Relaxed surfaces of Ti2MoHg (Fm-3m)

Miller indices refer to the conventional cell with roughly a = 6.5 Å. A slab's termination, or an adsorbate's site, needn't be the most stable one. Unless it was free, the lattice is the bulk crystal's, which may come from another functional.

A (110) slab (7 Hg, 7 Mo and 14 Ti atoms), relaxed in r2SCAN:
28
Lattice="4.5634 0 0 0 6.4537 0 0 0 28.3903" pbc="T T F"
Hg 0 3.227 7.251
Ti 2.282 1.548 7.428
Ti 2.282 4.905 7.428
Mo 0 0 7.495
Ti 0 1.582 9.546
Ti 0 4.872 9.546
Mo 2.282 3.227 9.587
Hg 2.282 0 9.764
Hg 0 3.227 11.833
Mo 0 0 11.931
Ti 2.282 1.635 11.95
Ti 2.282 4.819 11.95
Hg 2.282 0 14.195
Ti 0 1.633 14.195
Mo 2.282 3.227 14.195
Ti 0 4.821 14.195
Ti 2.282 1.635 16.44
Ti 2.282 4.819 16.44
Mo 0 0 16.459
Hg 0 3.227 16.558
Hg 2.282 0 18.627
Ti 0 1.582 18.845
Mo 2.282 3.227 18.804
Ti 0 4.872 18.845
Mo 0 0 20.895
Ti 2.282 1.548 20.962
Ti 2.282 4.905 20.962
Hg 0 3.227 21.139

A (310) slab (11 Hg, 11 Mo and 22 Ti atoms), relaxed in r2SCAN:
44
Lattice="6.4537 0 0 0 10.2041 0 0 0 24.9041" pbc="T T F"
Hg 3.227 0.169 7.176
Ti 1.648 5.094 7.58
Ti 4.806 5.094 7.58
Mo 0 10.185 7.622
Hg 0 2.953 8.054
Ti 1.549 8.298 8.305
Ti 4.904 8.298 8.305
Mo 3.227 3.308 8.356
Ti 1.596 1.002 9.323
Ti 4.857 1.002 9.323
Mo 0 6.162 9.365
Hg 3.227 6.303 9.456
Ti 1.604 4.085 10.328
Ti 4.849 4.085 10.328
Hg 0 9.184 10.442
Mo 3.227 9.195 10.434
Mo 0 2.021 11.414
Hg 3.227 2.022 11.381
Ti 1.607 7.159 11.508
Ti 4.847 7.159 11.508
Ti 1.63 0 12.452
Ti 4.824 0 12.452
Hg 0 5.102 12.452
Mo 3.227 5.102 12.452
Ti 1.607 3.045 13.396
Ti 4.847 3.045 13.396
Mo 0 8.183 13.49
Hg 3.227 8.182 13.523
Hg 0 1.02 14.463
Mo 3.227 1.009 14.47
Ti 1.604 6.119 14.576
Ti 4.849 6.119 14.576
Hg 3.227 3.901 15.448
Mo 0 4.042 15.54
Ti 1.596 9.202 15.581
Ti 4.857 9.202 15.581
Mo 3.227 6.896 16.548
Ti 1.549 1.907 16.599
Ti 4.904 1.907 16.599
Hg 0 7.251 16.85
Mo 0 0.019 17.282
Ti 1.648 5.11 17.324
Ti 4.806 5.11 17.324
Hg 3.227 10.035 17.729

A (111) slab (8 Hg, 8 Mo and 16 Ti atoms), relaxed in r2SCAN:
32
Lattice="4.5634 0 0 0 7.9041 0 0 0 29.6041" pbc="T T F"
Hg 0 2.659 7.463
Ti 2.282 1.098 8.284
Ti 0 5.443 8.328
Mo 2.282 3.95 9.222
Mo 0 7.902 9.314
Ti 2.282 6.541 9.968
Ti 0 2.658 10.13
Hg 2.282 1.282 11.065
Hg 0 5.303 11.088
Ti 2.282 3.95 11.96
Ti 0 0.009 12.054
Mo 0 2.637 12.943
Mo 2.282 6.586 12.952
Ti 2.282 1.304 13.863
Ti 0 5.283 13.876
Hg 0 0.009 14.843
Hg 2.282 3.943 14.761
Ti 0 2.649 15.741
Ti 2.282 6.573 15.728
Mo 2.282 1.315 16.661
Mo 0 5.27 16.652
Ti 0 0.002 17.644
Ti 2.282 3.943 17.55
Hg 0 2.67 18.539
Hg 2.282 6.554 18.516
Ti 2.282 1.294 19.474
Ti 0 5.315 19.636
Mo 2.282 3.954 20.29
Mo 0 0.002 20.382
Ti 0 2.854 21.32
Ti 2.282 6.413 21.276
Hg 2.282 1.293 22.141

A (331) slab (14 Hg, 14 Mo and 28 Ti atoms), relaxed in r2SCAN:
56
Lattice="9.1269 0 0 2.2817 9.9458 0 0 0 25.064" pbc="T T F"
Hg 4.564 2.985 7.438
Ti 2.064 1.628 7.895
Ti 7.068 1.633 7.894
Mo 9.116 0.037 8.309
Mo 4.567 0.111 8.29
Ti 4.602 8.488 8.497
Ti 9.092 8.508 8.482
Hg 2.261 6.808 8.694
Hg 6.863 6.792 8.708
Ti 9.131 5.12 9.162
Ti 4.555 5.265 9.166
Mo 2.277 3.66 9.626
Mo 6.85 3.667 9.625
Ti 9.126 2.163 9.93
Ti 4.563 2.121 10.016
Hg 2.28 0.545 10.417
Hg 6.846 0.551 10.42
Ti 2.275 8.894 10.612
Ti 6.85 8.906 10.584
Mo 4.566 7.299 10.974
Mo 9.125 7.288 10.967
Ti 2.267 5.716 11.285
Ti 6.861 5.727 11.306
Hg 9.126 4.23 11.88
Hg 4.565 4.274 11.875
Ti 2.285 2.669 12.157
Ti 6.842 2.674 12.157
Mo 9.127 1.041 12.533
Mo 4.563 1.053 12.531
Ti 4.56 9.371 12.907
Ti 9.13 9.366 12.907
Hg 2.28 7.766 13.189
Hg 6.846 7.81 13.184
Ti 4.578 6.324 13.779
Ti 9.111 6.313 13.758
Mo 2.279 4.741 14.09
Mo 6.847 4.751 14.097
Ti 4.57 3.146 14.452
Ti 9.122 3.134 14.48
Hg 2.284 1.548 14.647
Hg 6.844 1.543 14.644
Ti 2.282 9.918 15.049
Ti 6.846 9.877 15.134
Mo 4.568 8.38 15.438
Mo 9.122 8.373 15.439
Ti 2.29 6.774 15.898
Ti 6.841 6.92 15.902
Hg 4.584 5.231 16.37
Hg 9.109 5.247 16.356
Ti 6.88 3.532 16.583
Ti 2.243 3.552 16.567
Mo 9.123 1.982 16.774
Mo 4.575 2.057 16.755
Ti 2.499 0.466 17.169
Ti 6.623 0.46 17.17
Hg 2.281 9.055 17.626

A (531) slab (20 Hg, 20 Mo and 40 Ti atoms), relaxed in r2SCAN:
80
Lattice="7.9041 0 0 2.6347 15.5871 0 0 0 25.6087" pbc="T T F"
Mo 0.145 0.163 7.747
Ti 2.562 0.777 7.798
Hg 5.256 1.715 7.847
Ti 3.998 8.753 7.817
Hg 6.571 9.654 7.837
Ti 7.944 2.568 8.264
Ti 9.259 10.491 8.284
Mo 3.851 11.129 8.483
Mo 2.672 3.499 8.615
Ti 5.136 4.415 8.703
Ti 6.562 12.297 8.742
Hg 9.219 13.217 8.723
Hg 7.862 5.326 8.887
Ti 2.67 6.105 9.248
Ti 3.974 14.042 9.244
Mo 5.172 7.111 9.553
Mo 6.533 14.864 9.576
Ti 7.787 7.973 9.72
Ti 6.635 0.221 9.814
Hg 2.505 8.774 10.086
Hg 1.32 1.089 10.254
Ti 3.965 1.987 10.328
Ti 5.175 9.741 10.308
Mo 7.894 10.683 10.537
Mo 6.589 2.89 10.657
Ti 1.337 3.813 10.848
Ti 2.615 11.568 10.793
Hg 3.977 4.657 11.243
Hg 5.244 12.447 11.175
Ti 7.905 13.373 11.309
Ti 6.595 5.576 11.365
Mo 1.288 6.473 11.685
Mo 2.634 14.271 11.743
Ti 3.948 7.35 11.97
Ti 5.316 15.098 12.026
Hg 5.294 0.412 12.317
Hg 6.582 8.207 12.278
Ti 9.192 9.161 12.521
Ti 7.893 1.36 12.621
Mo 2.659 2.225 12.836
Mo 3.928 10.022 12.772
Ti 6.598 10.887 12.988
Ti 5.299 3.086 13.088
Hg 7.909 4.04 13.331
Hg 9.197 11.835 13.292
Ti 2.639 4.897 13.639
Ti 3.905 12.736 13.583
Mo 5.299 5.774 13.924
Mo 6.588 13.563 13.866
Ti 7.896 6.671 14.244
Ti 9.221 14.461 14.299
Hg 2.61 7.59 14.366
Hg 3.978 15.387 14.434
Ti 3.972 0.679 14.815
Ti 5.249 8.434 14.761
Mo 7.901 9.357 14.951
Mo 6.597 1.564 15.071
Ti 1.412 2.506 15.301
Ti 2.621 10.26 15.28
Hg 5.267 11.158 15.354
Hg 4.082 3.473 15.523
Ti 7.856 12.026 15.795
Ti 6.704 4.274 15.889
Mo 2.688 12.97 16.032
Mo 1.415 5.136 16.056
Ti 3.917 6.142 16.361
Ti 5.248 13.792 16.365
Hg 6.628 6.921 16.722
Ti 1.451 7.832 16.906
Hg 7.907 14.617 16.886
Ti 2.66 15.537 16.867
Mo 3.914 8.748 16.993
Mo 2.735 1.118 17.125
Ti 5.232 1.756 17.325
Ti 6.547 9.679 17.344
Hg 7.92 2.593 17.772
Ti 2.589 3.494 17.792
Hg 9.235 10.532 17.761
Ti 4.025 11.47 17.81
Mo 6.441 12.084 17.862

A (531) slab (10 Hg, 10 Mo and 20 Ti atoms), relaxed in r2SCAN with the first 16 atoms held:
40
Lattice="7.9041 0 0 -1.3173 7.7935 0 0 0 25.336" pbc="T T F"
Mo 3.952 6.012 10.623
Ti 3.952 0.668 10.895
Hg 2.635 3.117 11.168
Ti 1.317 5.567 11.441
Mo 1.317 0.223 11.713
Ti 0 2.672 11.986
Hg 6.587 5.121 12.259
Ti 5.269 7.571 12.532
Mo 5.269 2.227 12.804
Ti 3.952 4.676 13.077
Hg 2.635 7.126 13.35
Ti 2.635 1.781 13.622
Mo 1.317 4.231 13.895
Ti 0 6.68 14.168
Hg 0 1.336 14.441
Ti 6.587 3.785 14.713
Mo 7.739 0.092 7.691
Ti 6.676 2.377 7.756
Hg 5.333 4.885 7.792
Ti 4.057 7.419 8.202
Mo 4.078 2.02 8.569
Ti 2.697 4.376 8.718
Hg 1.336 6.876 8.892
Ti 1.33 1.579 9.206
Mo 0.072 3.95 9.568
Ti 6.601 6.474 9.738
Hg 6.627 1.103 10.179
Ti 5.287 3.556 10.276
Mo 5.277 6.227 15.028
Ti 5.23 0.957 15.273
Hg 3.84 3.426 15.513
Ti 2.632 5.877 15.854
Mo 2.627 0.538 16.038
Ti 1.258 2.846 16.356
Hg 0.045 5.38 16.664
Ti 0.083 0.086 16.909
Mo 6.433 2.475 17.039
Ti 5.343 4.85 17.297
Hg 4.067 7.352 17.735
Ti 4.075 1.942 17.774

A (210) slab (16 Hg, 16 Mo and 32 Ti atoms), relaxed in r2SCAN:
64
Lattice="6.4537 0 0 0 14.4308 0 0 0 26.2447" pbc="T T F"
Ti 1.598 2.143 7.564
Ti 4.856 2.143 7.564
Hg 3.227 14.383 7.948
Hg 0 7.457 7.996
Mo 0 0.265 8.13
Mo 3.227 7.232 8.392
Ti 1.705 5.258 8.741
Ti 4.749 5.258 8.741
Ti 1.532 12.295 8.848
Ti 4.922 12.295 8.848
Hg 3.227 10.114 9.269
Mo 3.227 2.96 9.463
Hg 0 3.151 9.543
Mo 0 10.28 9.505
Ti 1.557 0.781 10.138
Ti 4.897 0.781 10.138
Ti 1.625 7.976 10.249
Ti 4.829 7.976 10.249
Mo 3.227 12.984 10.863
Mo 0 5.816 11.015
Hg 3.227 5.784 11.014
Hg 0 13.041 11.03
Ti 1.595 10.796 11.559
Ti 4.859 10.796 11.559
Ti 1.59 3.641 11.742
Ti 4.864 3.641 11.742
Hg 3.227 1.442 12.276
Mo 0 1.457 12.394
Mo 3.227 8.648 12.438
Hg 0 8.678 12.511
Ti 1.576 6.492 13.143
Ti 4.878 6.492 13.143
Ti 1.651 13.711 13.102
Ti 4.803 13.711 13.102
Hg 3.227 11.525 13.734
Mo 0 11.555 13.807
Mo 3.227 4.316 13.851
Hg 0 4.33 13.969
Ti 1.637 2.131 14.503
Ti 4.817 2.131 14.503
Ti 1.632 9.407 14.686
Ti 4.822 9.407 14.686
Hg 3.227 7.163 15.214
Hg 0 14.419 15.23
Mo 3.227 14.388 15.23
Mo 0 7.219 15.382
Ti 1.602 12.227 15.996
Ti 4.852 12.227 15.996
Ti 1.67 4.992 16.107
Ti 4.783 4.992 16.107
Hg 3.227 2.622 16.702
Mo 3.227 9.923 16.74
Mo 0 2.812 16.781
Hg 0 10.089 16.975
Ti 1.695 7.908 17.397
Ti 4.759 7.908 17.397
Ti 1.522 0.514 17.504
Ti 4.931 0.514 17.504
Mo 0 12.971 17.853
Mo 3.227 5.508 18.115
Hg 3.227 12.747 18.249
Hg 0 5.82 18.296
Ti 1.629 3.63 18.681
Ti 4.825 3.63 18.681
